Relaxed structures from a DFT study of these cases:
- Ru in place of one Pd atom in the top plane of the Pd(111) surface
- Ru in place of one Pd atom 2.3 Å below the Pd(111) surface
- Ru in place of one Pd atom 4.5 Å below the Pd(111) surface

They can include metastable forms, forms that only their symmetry keeps from distorting, and reference structures, such as a clean host or a free molecule. Many lattices were held, and may come from another functional. Learned potentials proposed many of the starting structures, and made any amorphous part.

A slab (53 Pd and 1 Ru atoms), relaxed in rev-vdW-DF2 with the first 18 atoms held:
54
Lattice="8.2915 0 0 -4.1457 7.1806 0 0 0 24.8" pbc="T T F"
Pd 0 1.596 5.5
Pd 2.764 1.596 5.5
Pd 5.528 1.596 5.5
Pd -1.382 3.989 5.5
Pd 1.382 3.989 5.5
Pd 4.146 3.989 5.5
Pd -2.764 6.383 5.5
Pd 0 6.383 5.5
Pd 2.764 6.383 5.5
Pd 1.382 0.798 7.757
Pd 4.146 0.798 7.757
Pd 6.91 0.798 7.757
Pd 0 3.191 7.757
Pd 2.764 3.191 7.757
Pd 5.528 3.191 7.757
Pd -1.382 5.585 7.757
Pd 1.382 5.585 7.757
Pd 4.146 5.585 7.757
Pd 0 0 10.009
Pd -1.38 2.395 10.002
Pd 1.379 2.395 10.002
Pd 4.145 2.393 9.996
Pd -2.761 4.788 10.003
Pd 0 4.787 10.006
Pd 2.761 4.788 10.002
Pd -1.382 7.177 10.002
Pd 1.381 7.177 10.002
Pd 2.763 1.594 12.242
Pd 5.53 1.594 12.242
Pd 4.146 3.991 12.242
Pd 0.001 1.597 12.263
Pd -1.383 3.988 12.267
Pd 1.385 3.987 12.267
Pd -2.762 6.382 12.263
Pd 0.001 6.385 12.267
Pd 2.763 6.381 12.262
Pd 1.382 0.797 14.508
Pd 4.147 0.794 14.491
Pd 6.912 0.797 14.508
Pd 0.001 3.19 14.526
Pd 2.763 3.193 14.492
Pd 5.532 3.193 14.491
Pd -1.381 5.585 14.526
Pd 1.384 5.585 14.525
Pd 4.147 5.586 14.508
Ru 4.15 2.394 16.559
Pd 0.002 0 16.776
Pd 2.788 0.04 16.777
Pd 5.507 0.039 16.778
Pd 1.428 2.393 16.778
Pd 6.866 2.393 16.778
Pd 2.788 4.749 16.778
Pd 5.506 4.748 16.778
Pd 0.002 4.787 16.782

A slab (53 Pd and 1 Ru atoms), relaxed in rev-vdW-DF2 with the first 18 atoms held:
54
Lattice="8.2915 0 0 -4.1457 7.1806 0 0 0 24.8" pbc="T T F"
Pd 0 1.596 5.5
Pd 2.764 1.596 5.5
Pd 5.528 1.596 5.5
Pd -1.382 3.989 5.5
Pd 1.382 3.989 5.5
Pd 4.146 3.989 5.5
Pd -2.764 6.383 5.5
Pd 0 6.383 5.5
Pd 2.764 6.383 5.5
Pd 1.382 0.798 7.757
Pd 4.146 0.798 7.757
Pd 6.91 0.798 7.757
Pd 0 3.191 7.757
Pd 2.764 3.191 7.757
Pd 5.528 3.191 7.757
Pd -1.382 5.585 7.757
Pd 1.382 5.585 7.757
Pd 4.146 5.585 7.757
Pd 0 0.002 9.997
Pd 2.765 0.001 10.004
Pd 5.526 0.001 10.004
Pd 1.386 2.392 10.011
Pd 4.146 2.392 10.004
Pd 6.905 2.392 10.011
Pd -2.763 4.787 9.997
Pd 0 4.792 10.011
Pd 2.763 4.787 9.997
Pd 4.146 3.992 12.242
Pd -2.766 6.382 12.242
Pd 2.766 6.382 12.242
Pd 0 1.595 12.254
Pd 2.781 1.586 12.279
Pd 5.511 1.586 12.279
Pd -1.383 3.99 12.254
Pd 1.383 3.99 12.254
Pd 0 6.403 12.279
Pd 1.402 0.8 14.492
Ru 4.145 0.798 14.497
Pd 6.888 0.8 14.492
Pd 0 3.192 14.5
Pd 2.772 3.172 14.492
Pd 5.518 3.172 14.491
Pd -1.37 5.602 14.491
Pd 1.37 5.602 14.492
Pd 4.145 5.585 14.48
Pd 0 0 16.737
Pd 2.781 0.01 16.72
Pd 5.51 0.01 16.721
Pd 4.145 2.373 16.72
Pd -2.763 4.786 16.737
Pd 2.763 4.786 16.737
Pd -1.379 2.395 16.764
Pd 1.379 2.395 16.764
Pd 0 4.784 16.764

A slab (53 Pd and 1 Ru atoms), relaxed in rev-vdW-DF2 with the first 18 atoms held:
54
Lattice="8.2915 0 0 -4.1457 7.1806 0 0 0 24.8" pbc="T T F"
Pd 0 1.596 5.5
Pd 2.764 1.596 5.5
Pd 5.528 1.596 5.5
Pd -1.382 3.989 5.5
Pd 1.382 3.989 5.5
Pd 4.146 3.989 5.5
Pd -2.764 6.383 5.5
Pd 0 6.383 5.5
Pd 2.764 6.383 5.5
Pd 1.382 0.798 7.757
Pd 4.146 0.798 7.757
Pd 6.91 0.798 7.757
Pd 0 3.191 7.757
Pd 2.764 3.191 7.757
Pd 5.528 3.191 7.757
Pd -1.382 5.585 7.757
Pd 1.382 5.585 7.757
Pd 4.146 5.585 7.757
Pd 0 0 9.999
Pd -1.383 2.394 9.999
Pd 1.382 2.394 9.999
Pd 4.146 2.395 9.992
Pd 0 4.805 10.02
Pd 2.765 4.787 9.992
Pd 5.526 4.786 9.992
Pd -1.366 7.172 10.02
Pd 1.366 7.172 10.02
Pd 0 1.596 12.248
Pd 2.775 1.578 12.241
Pd 5.516 1.578 12.241
Pd -1.372 4.008 12.241
Pd 1.371 4.008 12.241
Pd 4.145 3.99 12.236
Pd -2.743 6.383 12.241
Pd 2.742 6.383 12.241
Ru -0.001 6.383 12.262
Pd 1.379 0.8 14.493
Pd 4.145 0.785 14.457
Pd 6.912 0.8 14.493
Pd 0 3.189 14.493
Pd 2.761 3.191 14.476
Pd 5.529 3.191 14.476
Pd -1.371 5.592 14.457
Pd 1.37 5.592 14.457
Pd 4.145 5.588 14.476
Pd 2.764 0.001 16.738
Pd 5.527 0.001 16.738
Pd 4.145 2.385 16.721
Pd -2.755 4.794 16.721
Pd 0 4.79 16.738
Pd 2.754 4.794 16.721
Pd -0.001 0 16.753
Pd 1.383 2.396 16.753
Pd 6.907 2.396 16.752
